Relaxed crystal structures

ZnTeF6 (R-3), relaxed in r2SCAN+rVV10:
{"group": "R-3", "cell": {"a": 5.103, "c": 14.441}, "sites": [["Zn", "3a", 0, 0, 0], ["Te", "3b", 0, 0, 0.5], ["F", "18f", 0.0076, 0.3543, 0.749]]}

AgZnGaTe3 (Cc), relaxed in r2SCAN+rVV10:
{"group": "Cc", "cell": {"a": 7.572, "b": 13.127, "c": 7.552, "beta": 109.42}, "sites": [["Ag", "4a", 0, 0.0842, 0], ["Zn", "4a", -0.0089, 0.4161, 0.0084], ["Ga", "4a", 0.0093, 0.2534, 0.5006], ["Te", "4a", 0.1148, 0.4211, 0.378], ["Te", "4a", 0.1322, 0.2573, 0.878], ["Te", "4a", 0.1291, 0.0909, 0.385]]}
